Relaxed structures: P42/mnm SnO2(110) on Fm-3m Mg2Si(110)

4 cells of SnO2(110) on 3 of Mg2Si(110), with [001] along [001]; the film is strained by −0.2% and −1.4% in the plane and +0.7% along its normal. The learned potential PET-MAD placed the film on the substrate, for up to three pairs of terminations. DFT then relaxed up to 6 Å on each side of the interface, with the rest of the substrate held and the rest of the film rigid, and the same atoms of each slab alone.

The strained slab of P42/mnm SnO2(110) alone (96 O and 48 Sn atoms), relaxed in r2SCAN+rVV10:
144
Lattice="0 6.3218 0 -13.4105 0 0 0 0 33.6" pbc="T T F"
O -12.885 3.085 6.994
O -6.179 3.085 6.994
O -12.884 6.246 6.994
O -6.179 6.246 6.994
Sn -12.883 1.504 8.174
O -10.778 1.505 8.199
O -8.283 1.505 8.2
Sn -6.178 1.504 8.174
O -4.073 1.505 8.199
O -1.578 1.505 8.2
Sn -12.883 4.665 8.174
O -10.778 4.666 8.199
O -8.283 4.666 8.2
Sn -6.178 4.665 8.174
O -4.073 4.666 8.199
O -1.578 4.666 8.2
Sn -9.531 3.085 8.457
Sn -2.825 3.085 8.457
Sn -9.531 6.246 8.457
Sn -2.825 6.246 8.457
O -12.882 3.084 9.635
O -6.177 3.085 9.635
O -12.882 6.245 9.634
O -6.177 6.245 9.634
O -9.53 3.085 10.444
O -2.825 3.085 10.444
O -9.53 6.246 10.444
O -2.825 6.246 10.444
O -11.565 1.505 11.734
O -7.494 1.504 11.735
O -4.86 1.504 11.734
O -0.788 1.505 11.735
Sn -12.882 3.085 11.679
Sn -6.176 3.085 11.679
O -11.565 4.666 11.734
O -7.494 4.665 11.735
O -4.86 4.665 11.734
O -0.788 4.666 11.735
Sn -12.882 6.246 11.679
Sn -6.176 6.246 11.679
Sn -9.529 1.505 11.776
Sn -2.824 1.505 11.776
Sn -9.529 4.666 11.776
Sn -2.824 4.666 11.776
O -9.53 3.085 13.043
O -2.825 3.085 13.043
O -9.53 6.246 13.043
O -2.825 6.246 13.043
O -12.88 3.084 13.788
O -6.174 3.084 13.788
O -12.88 6.245 13.788
O -6.174 6.245 13.788
Sn -12.878 1.504 15.108
O -10.829 1.498 15.108
O -8.223 1.512 15.104
Sn -6.173 1.504 15.108
O -4.124 1.498 15.108
O -1.518 1.512 15.104
Sn -9.526 3.086 15.108
Sn -2.821 3.086 15.108
Sn -12.878 4.665 15.108
O -10.829 4.659 15.108
O -8.223 4.673 15.104
Sn -6.173 4.665 15.108
O -4.124 4.659 15.108
O -1.518 4.673 15.104
Sn -9.526 6.247 15.108
Sn -2.821 6.247 15.108
O -12.883 3.085 16.426
O -6.178 3.085 16.426
O -12.883 6.246 16.426
O -6.178 6.246 16.426
O -9.527 3.084 17.171
O -2.822 3.084 17.171
O -9.527 6.245 17.171
O -2.822 6.245 17.171
O -11.576 1.512 18.488
Sn -9.526 1.504 18.491
O -7.477 1.498 18.492
O -4.87 1.512 18.488
Sn -2.821 1.504 18.491
O -0.771 1.498 18.492
Sn -12.879 3.086 18.491
Sn -6.173 3.086 18.491
O -11.576 4.673 18.488
Sn -9.526 4.665 18.491
O -7.477 4.659 18.492
O -4.87 4.673 18.488
Sn -2.821 4.665 18.491
O -0.771 4.659 18.492
Sn -12.879 6.247 18.491
Sn -6.173 6.247 18.491
O -9.53 3.085 19.81
O -2.825 3.085 19.81
O -9.53 6.246 19.81
O -2.825 6.246 19.81
O -12.88 3.084 20.555
O -6.174 3.084 20.555
O -12.88 6.245 20.555
O -6.174 6.245 20.555
Sn -12.882 1.504 21.821
Sn -6.177 1.504 21.821
Sn -12.882 4.665 21.821
Sn -6.177 4.665 21.821
O -10.845 1.504 21.868
O -8.215 1.504 21.862
O -4.14 1.504 21.868
O -1.51 1.504 21.862
Sn -9.53 3.084 21.917
Sn -2.825 3.084 21.917
O -10.845 4.665 21.868
O -8.215 4.665 21.862
O -4.14 4.665 21.868
O -1.51 4.665 21.862
Sn -9.53 6.245 21.917
Sn -2.825 6.245 21.917
O -12.887 3.085 23.15
O -6.181 3.085 23.15
O -12.887 6.246 23.15
O -6.181 6.246 23.15
O -9.524 3.082 23.968
O -2.819 3.082 23.968
O -9.524 6.243 23.968
O -2.819 6.243 23.968
Sn -12.882 3.087 25.145
Sn -6.177 3.087 25.145
Sn -12.882 6.248 25.145
Sn -6.177 6.248 25.145
O -11.635 1.506 25.408
Sn -9.528 1.504 25.424
O -7.421 1.506 25.422
O -4.93 1.506 25.408
Sn -2.822 1.504 25.424
O -0.716 1.506 25.422
O -11.635 4.667 25.408
Sn -9.528 4.665 25.424
O -7.421 4.667 25.422
O -4.93 4.667 25.408
Sn -2.822 4.665 25.424
O -0.716 4.667 25.422
O -9.531 3.084 26.605
O -2.826 3.084 26.605
O -9.531 6.245 26.605
O -2.826 6.245 26.605
